Relaxed point defects in NaGdPd6O8 (Pm-3)

Each is one defect in a periodic cell, named by the atoms that it adds and removes. Nearby atoms may have rearranged, and its site needn't be the most stable one. Unless it was free, the lattice is the bulk crystal's, which may come from another functional.

One interstitial He atom (GdHeNaO8Pd6, net moment 7 μB), relaxed in r2SCAN with the lattice free:
17
Lattice="5.8336 0.0213 -0.2144 0.0212 5.8156 -0.0081 -0.2113 -0.0068 5.7937" pbc="T T T"
Na 5.325 5.731 0.089
O 1.468 1.438 1.31
O 1.455 4.247 1.301
O 4.29 1.45 1.373
Pd -0.029 2.831 1.395
O 4.281 4.24 1.372
Gd 2.873 2.846 2.715
Pd 1.406 5.75 2.704
Pd 4.315 5.756 2.787
O 1.457 1.515 4.037
O 1.444 4.175 4.04
O 4.243 1.434 4.195
O 4.236 4.262 4.19
Pd -0.088 2.833 4.289
He 0.802 5.781 5.242
Pd 2.726 1.422 5.623
Pd 2.718 4.261 5.62
